Relaxed structures from a DFT study of SiH3(NMe2) adsorbed on fluorinated rutile SnO2(110), with 4.7 terminal F and 4.7 bridging F per nm²

They can include metastable forms and reference structures, such as a clean host or a free molecule. Learned potentials proposed many of the starting structures, and made any amorphous part.

A slab (C2F24H9NO84SiSn48), relaxed in r2SCAN+rVV10 with the first 78 atoms held:
169
Lattice="11.7086 0 0 4.0184 10.9974 0 0 0 35" pbc="T T F"
F 2.622 1.834 5.001
F 5.241 3.667 5.001
F 7.865 5.499 5.001
F 10.487 7.33 5.001
F 13.108 9.16 5.001
F 4.019 10.996 5
F 7.162 0.92 5.77
F 9.783 2.751 5.77
F 12.404 4.586 5.769
F 3.317 6.419 5.77
F 5.939 8.251 5.77
F 8.559 10.085 5.769
Sn 11.705 0.003 6.897
Sn 2.618 1.837 6.897
Sn 5.239 3.67 6.898
Sn 7.86 5.502 6.898
Sn 10.481 7.336 6.897
Sn 13.102 9.168 6.897
O 9.626 0.186 7.003
O 4.697 1.655 7.011
O 12.247 2.019 7.004
O 7.318 3.487 7.01
O 3.159 3.853 7.006
O 9.939 5.321 7.011
O 5.781 5.686 7.006
O 12.559 7.154 7.012
O 8.402 7.519 7.005
O 3.473 8.987 7.01
O 11.023 9.352 7.005
O 6.094 10.82 7.011
Sn 5.851 0.004 7.1
Sn 8.472 1.837 7.101
Sn 11.093 3.67 7.098
Sn 13.714 5.503 7.1
Sn 4.627 7.336 7.1
Sn 7.248 9.169 7.099
O 7.161 0.921 8.353
O 9.782 2.755 8.352
O 12.402 4.587 8.352
O 3.316 6.42 8.352
O 5.937 8.254 8.352
O 8.558 10.087 8.352
O 11.704 0.006 8.982
O 2.617 1.838 8.983
O 5.239 3.671 8.984
O 7.86 5.503 8.984
O 10.481 7.336 8.983
O 13.102 9.17 8.983
Sn 1.308 0.92 10.277
Sn 3.929 2.753 10.277
Sn 6.55 4.586 10.278
Sn 9.171 6.419 10.278
Sn 11.792 8.252 10.277
Sn 14.413 10.085 10.277
O 9.217 0.771 10.363
Sn 7.162 0.921 10.416
O 5.106 1.071 10.364
O 11.839 2.604 10.364
Sn 9.783 2.753 10.415
O 7.727 2.903 10.363
O 2.751 4.437 10.364
Sn 12.404 4.586 10.414
O 10.348 4.736 10.364
O 5.373 6.27 10.362
Sn 3.317 6.42 10.415
O 12.969 6.569 10.362
O 7.994 8.103 10.363
Sn 5.938 8.252 10.415
O 3.882 8.402 10.363
O 10.614 9.936 10.362
Sn 8.559 10.085 10.415
O 6.503 10.235 10.362
O 11.706 0.004 11.594
O 2.618 1.837 11.595
O 5.239 3.671 11.595
O 7.86 5.504 11.595
O 10.482 7.336 11.595
O 13.102 9.169 11.594
O 7.16 0.922 12.461
O 9.782 2.753 12.46
O 12.404 4.586 12.458
O 3.318 6.42 12.459
O 5.938 8.254 12.46
O 8.558 10.088 12.46
Sn 11.704 0.004 13.628
Sn 2.616 1.837 13.626
Sn 5.241 3.672 13.626
Sn 7.862 5.504 13.631
Sn 10.481 7.336 13.631
Sn 13.101 9.168 13.629
O 9.648 0.153 13.699
O 4.673 1.69 13.705
O 12.269 1.986 13.696
O 7.297 3.522 13.7
O 3.184 3.819 13.701
O 9.917 5.354 13.7
O 5.806 5.654 13.698
O 12.537 7.186 13.699
O 8.427 7.486 13.7
O 3.448 9.019 13.701
O 11.046 9.318 13.699
O 6.07 10.852 13.7
Sn 5.851 0.005 13.775
Sn 8.472 1.837 13.775
Sn 11.093 3.669 13.771
Sn 13.715 5.503 13.769
Sn 4.628 7.337 13.773
Sn 7.248 9.169 13.774
O 7.164 0.919 15.081
O 9.783 2.755 15.081
O 12.404 4.587 15.076
O 3.316 6.418 15.076
O 5.94 8.25 15.08
O 8.56 10.082 15.08
O 11.697 0.006 15.701
O 2.608 1.839 15.696
O 5.247 3.68 15.698
O 7.865 5.507 15.707
O 10.482 7.336 15.708
O 13.096 9.166 15.704
Sn 1.301 0.919 16.945
Sn 3.932 2.755 16.919
Sn 14.408 10.082 16.946
Sn 6.554 4.591 16.952
Sn 9.172 6.423 16.956
Sn 11.789 8.253 16.955
O 9.237 0.738 17.082
O 5.083 1.107 17.051
O 11.861 2.572 17.071
O 7.707 2.939 17.074
O 2.776 4.404 17.069
O 10.331 4.771 17.087
O 5.397 6.238 17.076
O 12.944 6.598 17.084
O 8.018 8.076 17.087
O 3.855 8.43 17.067
O 10.633 9.904 17.087
O 6.476 10.27 17.061
Sn 7.16 0.923 17.161
Sn 9.782 2.754 17.161
Sn 12.406 4.585 17.151
Sn 3.317 6.421 17.151
Sn 5.936 8.255 17.16
Sn 8.555 10.091 17.159
F 2.635 1.837 18.274
F 5.234 3.666 18.29
F 7.864 5.505 18.298
F 10.483 7.335 18.3
F 13.101 9.164 18.294
F 15.719 10.985 18.287
F 7.12 0.953 19.069
F 9.803 2.752 19.073
F 12.452 4.543 19.07
F 3.321 6.393 19.065
F 5.926 8.271 19.067
F 8.52 10.159 19.07
H 12.231 1.832 19.855
H 3.467 4.155 20.016
H 4.164 1.709 20.246
C 3.09 4.028 21.044
H 3.139 0.666 21.247
C 3.591 1.654 21.184
Si 0.892 2.308 21.213
H 2.307 4.767 21.191
N 2.598 2.695 21.25
H 11.847 3.508 21.611
H 3.935 4.233 21.711
H 4.32 1.767 21.996
H 0.708 1.177 22.154

A slab (C2F24H9NO84SiSn48), relaxed in r2SCAN+rVV10 with the first 78 atoms held:
169
Lattice="11.7086 0 0 4.0184 10.9974 0 0 0 35" pbc="T T F"
F 2.622 1.834 5.001
F 5.241 3.667 5.001
F 7.865 5.499 5.001
F 10.487 7.33 5.001
F 13.108 9.16 5.001
F 4.019 10.996 5
F 7.162 0.92 5.77
F 9.783 2.751 5.77
F 12.404 4.586 5.769
F 3.317 6.419 5.77
F 5.939 8.251 5.77
F 8.559 10.085 5.769
Sn 11.705 0.003 6.897
Sn 2.618 1.837 6.897
Sn 5.239 3.67 6.898
Sn 7.86 5.502 6.898
Sn 10.481 7.336 6.897
Sn 13.102 9.168 6.897
O 9.626 0.186 7.003
O 4.697 1.655 7.011
O 12.247 2.019 7.004
O 7.318 3.487 7.01
O 3.159 3.853 7.006
O 9.939 5.321 7.011
O 5.781 5.686 7.006
O 12.559 7.154 7.012
O 8.402 7.519 7.005
O 3.473 8.987 7.01
O 11.023 9.352 7.005
O 6.094 10.82 7.011
Sn 5.851 0.004 7.1
Sn 8.472 1.837 7.101
Sn 11.093 3.67 7.098
Sn 13.714 5.503 7.1
Sn 4.627 7.336 7.1
Sn 7.248 9.169 7.099
O 7.161 0.921 8.353
O 9.782 2.755 8.352
O 12.402 4.587 8.352
O 3.316 6.42 8.352
O 5.937 8.254 8.352
O 8.558 10.087 8.352
O 11.704 0.006 8.982
O 2.617 1.838 8.983
O 5.239 3.671 8.984
O 7.86 5.503 8.984
O 10.481 7.336 8.983
O 13.102 9.17 8.983
Sn 1.308 0.92 10.277
Sn 3.929 2.753 10.277
Sn 6.55 4.586 10.278
Sn 9.171 6.419 10.278
Sn 11.792 8.252 10.277
Sn 14.413 10.085 10.277
O 9.217 0.771 10.363
Sn 7.162 0.921 10.416
O 5.106 1.071 10.364
O 11.839 2.604 10.364
Sn 9.783 2.753 10.415
O 7.727 2.903 10.363
O 2.751 4.437 10.364
Sn 12.404 4.586 10.414
O 10.348 4.736 10.364
O 5.373 6.27 10.362
Sn 3.317 6.42 10.415
O 12.969 6.569 10.362
O 7.994 8.103 10.363
Sn 5.938 8.252 10.415
O 3.882 8.402 10.363
O 10.614 9.936 10.362
Sn 8.559 10.085 10.415
O 6.503 10.235 10.362
O 11.706 0.004 11.594
O 2.618 1.837 11.595
O 5.239 3.671 11.595
O 7.86 5.504 11.595
O 10.482 7.336 11.595
O 13.102 9.169 11.594
O 7.16 0.923 12.462
O 9.779 2.756 12.46
O 12.401 4.591 12.458
O 3.316 6.424 12.46
O 5.936 8.254 12.461
O 8.558 10.086 12.461
Sn 11.705 0.006 13.63
Sn 2.617 1.839 13.63
Sn 5.237 3.671 13.631
Sn 7.857 5.503 13.627
Sn 10.48 7.338 13.625
Sn 13.104 9.172 13.627
O 9.65 0.156 13.696
O 4.673 1.689 13.706
O 12.27 1.988 13.698
O 7.293 3.521 13.704
O 3.182 3.821 13.698
O 9.913 5.355 13.707
O 5.802 5.653 13.696
O 12.537 7.19 13.707
O 8.424 7.485 13.7
O 3.45 9.022 13.704
O 11.047 9.32 13.7
O 6.07 10.854 13.706
Sn 5.851 0.006 13.774
Sn 8.471 1.838 13.776
Sn 11.09 3.67 13.769
Sn 13.715 5.506 13.769
Sn 4.627 7.338 13.776
Sn 7.247 9.169 13.774
O 7.165 0.916 15.085
O 9.784 2.752 15.081
O 12.406 4.583 15.071
O 3.318 6.418 15.081
O 5.941 8.248 15.085
O 8.56 10.084 15.079
O 11.7 0.012 15.707
O 2.612 1.845 15.706
O 5.233 3.678 15.708
O 7.843 5.507 15.703
O 10.474 7.346 15.696
O 13.105 9.186 15.702
Sn 9.163 6.42 16.928
Sn 11.794 8.259 16.929
Sn 1.305 0.925 16.951
Sn 3.925 2.757 16.952
Sn 6.543 4.587 16.958
Sn 14.415 10.091 16.958
O 9.241 0.745 17.096
O 5.081 1.106 17.07
O 11.859 2.578 17.087
O 7.7 2.937 17.078
O 2.769 4.409 17.087
Sn 12.401 4.59 17.138
O 10.323 4.775 17.057
O 5.389 6.239 17.097
O 12.941 6.605 17.057
O 8.022 8.076 17.088
O 3.859 8.439 17.077
O 10.63 9.9 17.087
O 6.478 10.27 17.07
Sn 7.159 0.922 17.164
Sn 9.779 2.76 17.161
Sn 3.312 6.425 17.16
Sn 5.937 8.255 17.164
Sn 8.553 10.094 17.154
F 11.708 0.008 18.299
F 2.616 1.839 18.295
F 5.234 3.669 18.3
F 7.869 5.505 18.295
F 10.502 7.306 18.273
F 13.098 9.162 18.294
F 7.155 0.905 19.073
F 9.783 2.833 19.073
F 12.373 4.628 19.059
F 3.241 6.447 19.073
F 5.953 8.255 19.073
F 8.534 10.122 19.072
H 8.649 7.764 20.248
H 10.723 9.197 20.232
H 10.536 4.984 20.317
H 12.674 6.469 20.326
Si 9.846 8.257 20.96
C 10.27 5.51 21.25
H 9.185 5.546 21.336
N 10.833 6.833 21.27
C 12.27 6.899 21.257
H 12.613 7.929 21.348
H 10.684 4.903 22.063
H 12.69 6.299 22.072
H 9.442 8.858 22.258

A slab (C2F24H9NO84SiSn48), relaxed in r2SCAN+rVV10 with the first 78 atoms held:
169
Lattice="11.7086 0 0 4.0184 10.9974 0 0 0 35" pbc="T T F"
F 2.622 1.834 5.001
F 5.241 3.667 5.001
F 7.865 5.499 5.001
F 10.487 7.33 5.001
F 13.108 9.16 5.001
F 4.019 10.996 5
F 7.162 0.92 5.77
F 9.783 2.751 5.77
F 12.404 4.586 5.769
F 3.317 6.419 5.77
F 5.939 8.251 5.77
F 8.559 10.085 5.769
Sn 11.705 0.003 6.897
Sn 2.618 1.837 6.897
Sn 5.239 3.67 6.898
Sn 7.86 5.502 6.898
Sn 10.481 7.336 6.897
Sn 13.102 9.168 6.897
O 9.626 0.186 7.003
O 4.697 1.655 7.011
O 12.247 2.019 7.004
O 7.318 3.487 7.01
O 3.159 3.853 7.006
O 9.939 5.321 7.011
O 5.781 5.686 7.006
O 12.559 7.154 7.012
O 8.402 7.519 7.005
O 3.473 8.987 7.01
O 11.023 9.352 7.005
O 6.094 10.82 7.011
Sn 5.851 0.004 7.1
Sn 8.472 1.837 7.101
Sn 11.093 3.67 7.098
Sn 13.714 5.503 7.1
Sn 4.627 7.336 7.1
Sn 7.248 9.169 7.099
O 7.161 0.921 8.353
O 9.782 2.755 8.352
O 12.402 4.587 8.352
O 3.316 6.42 8.352
O 5.937 8.254 8.352
O 8.558 10.087 8.352
O 11.704 0.006 8.982
O 2.617 1.838 8.983
O 5.239 3.671 8.984
O 7.86 5.503 8.984
O 10.481 7.336 8.983
O 13.102 9.17 8.983
Sn 1.308 0.92 10.277
Sn 3.929 2.753 10.277
Sn 6.55 4.586 10.278
Sn 9.171 6.419 10.278
Sn 11.792 8.252 10.277
Sn 14.413 10.085 10.277
O 9.217 0.771 10.363
Sn 7.162 0.921 10.416
O 5.106 1.071 10.364
O 11.839 2.604 10.364
Sn 9.783 2.753 10.415
O 7.727 2.903 10.363
O 2.751 4.437 10.364
Sn 12.404 4.586 10.414
O 10.348 4.736 10.364
O 5.373 6.27 10.362
Sn 3.317 6.42 10.415
O 12.969 6.569 10.362
O 7.994 8.103 10.363
Sn 5.938 8.252 10.415
O 3.882 8.402 10.363
O 10.614 9.936 10.362
Sn 8.559 10.085 10.415
O 6.503 10.235 10.362
O 11.706 0.004 11.594
O 2.618 1.837 11.595
O 5.239 3.671 11.595
O 7.86 5.504 11.595
O 10.482 7.336 11.595
O 13.102 9.169 11.594
O 7.163 0.919 12.46
O 9.784 2.752 12.46
O 12.404 4.587 12.46
O 3.316 6.422 12.46
O 5.937 8.254 12.46
O 8.559 10.085 12.46
Sn 11.708 0.006 13.624
Sn 2.62 1.838 13.63
Sn 5.24 3.671 13.631
Sn 7.859 5.503 13.631
Sn 10.48 7.335 13.628
Sn 13.102 9.168 13.624
O 9.651 0.153 13.703
O 4.675 1.688 13.701
O 12.273 1.988 13.698
O 7.295 3.521 13.7
O 3.184 3.82 13.7
O 9.915 5.353 13.7
O 5.804 5.652 13.701
O 12.536 7.186 13.7
O 8.424 7.484 13.7
O 3.45 9.021 13.703
O 11.046 9.317 13.7
O 6.074 10.854 13.699
Sn 5.851 0.004 13.774
Sn 8.473 1.837 13.773
Sn 11.094 3.67 13.774
Sn 13.714 5.503 13.773
Sn 4.627 7.337 13.773
Sn 7.249 9.169 13.774
O 7.161 0.922 15.079
O 9.783 2.754 15.079
O 12.403 4.587 15.081
O 3.318 6.418 15.078
O 5.939 8.252 15.08
O 8.56 10.084 15.082
O 0.009 0.012 15.696
O 2.624 1.841 15.706
O 5.241 3.671 15.708
O 7.857 5.501 15.707
O 10.473 7.331 15.703
O 13.097 9.166 15.694
Sn 11.787 8.249 16.936
Sn 14.418 10.088 16.915
Sn 1.314 0.926 16.95
Sn 3.932 2.756 16.955
Sn 6.549 4.586 16.955
Sn 9.166 6.416 16.954
O 9.243 0.735 17.061
O 5.088 1.103 17.083
O 11.865 2.574 17.074
O 7.706 2.933 17.085
O 2.776 4.408 17.082
O 10.321 4.764 17.084
O 5.394 6.239 17.086
O 12.944 6.604 17.065
O 8.011 8.068 17.085
O 3.857 8.437 17.059
O 10.64 9.901 17.068
O 6.483 10.27 17.075
Sn 7.164 0.919 17.156
Sn 9.785 2.751 17.157
Sn 12.404 4.588 17.162
Sn 3.315 6.422 17.155
Sn 5.937 8.255 17.158
Sn 8.561 10.084 17.162
F 11.701 0.003 18.288
F 2.622 1.84 18.297
F 5.24 3.671 18.299
F 7.857 5.5 18.299
F 10.481 7.334 18.293
F 13.115 9.17 18.271
F 7.2 0.882 19.068
F 9.799 2.687 19.069
F 12.398 4.611 19.07
F 3.289 6.467 19.067
F 5.879 8.291 19.07
F 8.581 10.072 19.07
H 3.651 9.213 20.025
H 9.831 0.376 20.076
H 11.178 9.358 20.302
H 12.547 7.308 20.526
C 14.944 9.012 21.027
C 9.55 0.025 21.084
Si 12.178 8.617 21.109
H 3.211 7.932 21.151
N 13.635 9.588 21.173
H 8.543 0.389 21.275
H 3.936 9.46 21.74
H 10.257 0.489 21.78
H 11.652 8.438 22.487

A slab (C2F24H9NO84SiSn48), relaxed in r2SCAN+rVV10 with the first 78 atoms held:
169
Lattice="11.7086 0 0 4.0184 10.9974 0 0 0 35" pbc="T T F"
F 2.622 1.834 5.001
F 5.241 3.667 5.001
F 7.865 5.499 5.001
F 10.487 7.33 5.001
F 13.108 9.16 5.001
F 4.019 10.996 5
F 7.162 0.92 5.77
F 9.783 2.751 5.77
F 12.404 4.586 5.769
F 3.317 6.419 5.77
F 5.939 8.251 5.77
F 8.559 10.085 5.769
Sn 11.705 0.003 6.897
Sn 2.618 1.837 6.897
Sn 5.239 3.67 6.898
Sn 7.86 5.502 6.898
Sn 10.481 7.336 6.897
Sn 13.102 9.168 6.897
O 9.626 0.186 7.003
O 4.697 1.655 7.011
O 12.247 2.019 7.004
O 7.318 3.487 7.01
O 3.159 3.853 7.006
O 9.939 5.321 7.011
O 5.781 5.686 7.006
O 12.559 7.154 7.012
O 8.402 7.519 7.005
O 3.473 8.987 7.01
O 11.023 9.352 7.005
O 6.094 10.82 7.011
Sn 5.851 0.004 7.1
Sn 8.472 1.837 7.101
Sn 11.093 3.67 7.098
Sn 13.714 5.503 7.1
Sn 4.627 7.336 7.1
Sn 7.248 9.169 7.099
O 7.161 0.921 8.353
O 9.782 2.755 8.352
O 12.402 4.587 8.352
O 3.316 6.42 8.352
O 5.937 8.254 8.352
O 8.558 10.087 8.352
O 11.704 0.006 8.982
O 2.617 1.838 8.983
O 5.239 3.671 8.984
O 7.86 5.503 8.984
O 10.481 7.336 8.983
O 13.102 9.17 8.983
Sn 1.308 0.92 10.277
Sn 3.929 2.753 10.277
Sn 6.55 4.586 10.278
Sn 9.171 6.419 10.278
Sn 11.792 8.252 10.277
Sn 14.413 10.085 10.277
O 9.217 0.771 10.363
Sn 7.162 0.921 10.416
O 5.106 1.071 10.364
O 11.839 2.604 10.364
Sn 9.783 2.753 10.415
O 7.727 2.903 10.363
O 2.751 4.437 10.364
Sn 12.404 4.586 10.414
O 10.348 4.736 10.364
O 5.373 6.27 10.362
Sn 3.317 6.42 10.415
O 12.969 6.569 10.362
O 7.994 8.103 10.363
Sn 5.938 8.252 10.415
O 3.882 8.402 10.363
O 10.614 9.936 10.362
Sn 8.559 10.085 10.415
O 6.503 10.235 10.362
O 11.706 0.004 11.594
O 2.618 1.837 11.595
O 5.239 3.671 11.595
O 7.86 5.504 11.595
O 10.482 7.336 11.595
O 13.102 9.169 11.594
O 7.158 0.922 12.461
O 9.78 2.757 12.459
O 12.404 4.591 12.46
O 3.316 6.421 12.461
O 5.938 8.253 12.461
O 8.558 10.087 12.462
Sn 11.705 0.005 13.629
Sn 2.617 1.838 13.631
Sn 5.236 3.67 13.627
Sn 7.859 5.505 13.625
Sn 10.483 7.339 13.627
Sn 13.103 9.17 13.63
O 9.649 0.155 13.698
O 4.672 1.688 13.704
O 12.27 1.988 13.699
O 7.293 3.522 13.706
O 3.181 3.82 13.697
O 9.916 5.356 13.706
O 5.803 5.652 13.701
O 12.539 7.188 13.703
O 8.427 7.486 13.701
O 3.45 9.021 13.704
O 11.047 9.32 13.697
O 6.071 10.853 13.705
Sn 5.85 0.004 13.776
Sn 8.47 1.837 13.77
Sn 11.095 3.673 13.768
Sn 13.715 5.504 13.775
Sn 4.626 7.336 13.774
Sn 7.249 9.17 13.774
O 7.162 0.919 15.082
O 9.786 2.751 15.071
O 12.405 4.585 15.081
O 3.32 6.415 15.084
O 5.939 8.251 15.079
O 8.562 10.08 15.085
O 11.701 0.011 15.706
O 2.614 1.843 15.708
O 5.224 3.672 15.703
O 7.855 5.511 15.696
O 10.485 7.351 15.703
O 13.099 9.175 15.708
Sn 6.543 4.586 16.928
Sn 9.174 6.426 16.929
Sn 1.305 0.923 16.951
Sn 3.923 2.754 16.958
Sn 11.794 8.258 16.958
Sn 14.412 10.089 16.951
O 9.239 0.744 17.086
O 5.08 1.104 17.079
O 11.858 2.575 17.086
Sn 9.781 2.756 17.138
O 7.704 2.941 17.058
O 2.768 4.405 17.095
O 10.321 4.771 17.058
O 5.401 6.242 17.086
O 12.947 6.605 17.079
O 8.01 8.066 17.087
O 3.858 8.436 17.071
O 10.64 9.909 17.096
O 6.479 10.269 17.071
Sn 7.159 0.926 17.161
Sn 12.4 4.592 17.16
Sn 3.317 6.421 17.164
Sn 5.933 8.26 17.154
Sn 8.558 10.086 17.164
F 11.705 0.005 18.295
F 2.614 1.835 18.299
F 5.249 3.672 18.294
F 7.881 5.474 18.273
F 10.477 7.328 18.295
F 13.107 9.172 18.299
F 7.164 0.999 19.074
F 9.756 2.792 19.058
F 12.331 4.611 19.073
F 3.335 6.419 19.073
F 5.915 8.285 19.072
F 8.554 10.068 19.073
H 6.033 5.921 20.243
H 8.098 7.368 20.241
H 7.923 3.147 20.319
H 10.057 4.64 20.315
Si 7.224 6.419 20.962
C 9.655 5.07 21.248
H 6.575 3.707 21.344
C 7.66 3.674 21.252
N 8.219 4.998 21.267
H 9.996 6.1 21.336
H 8.079 3.07 22.064
H 10.081 4.471 22.061
H 6.812 7.009 22.262

A slab (C2F24H9NO84SiSn48), relaxed in r2SCAN+rVV10 with the first 78 atoms held:
169
Lattice="11.7086 0 0 4.0184 10.9974 0 0 0 35" pbc="T T F"
F 2.622 1.834 5.001
F 5.241 3.667 5.001
F 7.865 5.499 5.001
F 10.487 7.33 5.001
F 13.108 9.16 5.001
F 4.019 10.996 5
F 7.162 0.92 5.77
F 9.783 2.751 5.77
F 12.404 4.586 5.769
F 3.317 6.419 5.77
F 5.939 8.251 5.77
F 8.559 10.085 5.769
Sn 11.705 0.003 6.897
Sn 2.618 1.837 6.897
Sn 5.239 3.67 6.898
Sn 7.86 5.502 6.898
Sn 10.481 7.336 6.897
Sn 13.102 9.168 6.897
O 9.626 0.186 7.003
O 4.697 1.655 7.011
O 12.247 2.019 7.004
O 7.318 3.487 7.01
O 3.159 3.853 7.006
O 9.939 5.321 7.011
O 5.781 5.686 7.006
O 12.559 7.154 7.012
O 8.402 7.519 7.005
O 3.473 8.987 7.01
O 11.023 9.352 7.005
O 6.094 10.82 7.011
Sn 5.851 0.004 7.1
Sn 8.472 1.837 7.101
Sn 11.093 3.67 7.098
Sn 13.714 5.503 7.1
Sn 4.627 7.336 7.1
Sn 7.248 9.169 7.099
O 7.161 0.921 8.353
O 9.782 2.755 8.352
O 12.402 4.587 8.352
O 3.316 6.42 8.352
O 5.937 8.254 8.352
O 8.558 10.087 8.352
O 11.704 0.006 8.982
O 2.617 1.838 8.983
O 5.239 3.671 8.984
O 7.86 5.503 8.984
O 10.481 7.336 8.983
O 13.102 9.17 8.983
Sn 1.308 0.92 10.277
Sn 3.929 2.753 10.277
Sn 6.55 4.586 10.278
Sn 9.171 6.419 10.278
Sn 11.792 8.252 10.277
Sn 14.413 10.085 10.277
O 9.217 0.771 10.363
Sn 7.162 0.921 10.416
O 5.106 1.071 10.364
O 11.839 2.604 10.364
Sn 9.783 2.753 10.415
O 7.727 2.903 10.363
O 2.751 4.437 10.364
Sn 12.404 4.586 10.414
O 10.348 4.736 10.364
O 5.373 6.27 10.362
Sn 3.317 6.42 10.415
O 12.969 6.569 10.362
O 7.994 8.103 10.363
Sn 5.938 8.252 10.415
O 3.882 8.402 10.363
O 10.614 9.936 10.362
Sn 8.559 10.085 10.415
O 6.503 10.235 10.362
O 11.706 0.004 11.594
O 2.618 1.837 11.595
O 5.239 3.671 11.595
O 7.86 5.504 11.595
O 10.482 7.336 11.595
O 13.102 9.169 11.594
O 7.152 0.915 12.446
O 9.801 2.767 12.452
O 12.417 4.592 12.474
O 3.318 6.416 12.476
O 5.939 8.249 12.476
O 8.54 10.072 12.466
Sn 11.707 0.003 13.633
Sn 2.614 1.836 13.633
Sn 5.238 3.67 13.627
Sn 7.862 5.505 13.629
Sn 10.484 7.336 13.634
Sn 13.103 9.168 13.631
O 9.648 0.158 13.714
O 4.672 1.685 13.725
Sn 8.48 1.843 13.703
O 12.268 1.988 13.73
O 7.299 3.518 13.713
O 9.92 5.354 13.726
O 5.808 5.648 13.749
O 12.538 7.187 13.739
O 8.429 7.486 13.744
O 3.447 9.022 13.742
O 11.044 9.32 13.723
O 6.07 10.852 13.736
Sn 9.85 10.989 13.737
Sn 11.108 3.681 13.768
O 3.184 3.816 13.75
Sn 13.718 5.505 13.8
Sn 4.626 7.335 13.789
Sn 7.242 9.164 13.802
O 7.166 0.93 15.023
O 9.768 2.75 15.069
O 12.389 4.578 15.132
O 3.315 6.42 15.117
O 5.937 8.252 15.12
O 8.574 10.103 15.121
O 11.69 0.028 15.738
O 2.61 1.823 15.74
O 5.266 3.633 15.733
O 7.893 5.473 15.73
O 10.491 7.334 15.741
O 13.081 9.197 15.735
Sn 1.306 0.909 16.996
Sn 7.168 0.907 17.012
Sn 3.92 2.757 16.959
Sn 6.543 4.606 16.953
Sn 9.174 6.428 16.98
Sn 11.804 8.244 16.988
Sn 14.427 10.064 16.971
Sn 9.782 2.745 17.096
O 2.77 4.398 17.124
O 5.393 6.236 17.107
O 12.949 6.593 17.145
O 8.028 8.084 17.133
O 3.865 8.424 17.127
O 9.225 0.746 17.164
O 5.133 1.123 17.203
O 11.819 2.553 17.215
O 7.702 2.916 17.201
Sn 12.405 4.585 17.215
O 10.294 4.73 17.219
Sn 3.318 6.415 17.195
Sn 5.941 8.248 17.198
O 10.665 9.936 17.199
Sn 8.558 10.087 17.203
O 6.489 10.267 17.15
F 2.638 1.836 18.347
F 7.839 5.528 18.33
F 10.483 7.341 18.344
F 13.11 9.182 18.347
F 15.704 10.994 18.35
F 5.252 3.653 18.366
F 12.373 4.542 19.134
F 3.349 6.369 19.112
F 5.967 8.23 19.114
F 8.639 10.178 19.134
F 7.426 1.139 19.265
F 9.423 2.498 19.3
H 7.633 3.826 19.906
Si 7.926 2.426 20.209
H 5.47 2.45 20.215
H 5.787 0.215 20.843
N 6.107 2.3 20.999
H 6.031 4.364 21.437
H 8.568 1.99 21.456
C 5.777 0.987 21.609
C 5.895 3.414 21.951
H 4.784 1.025 22.057
H 6.516 0.769 22.38
H 4.888 3.369 22.363
H 6.621 3.327 22.76
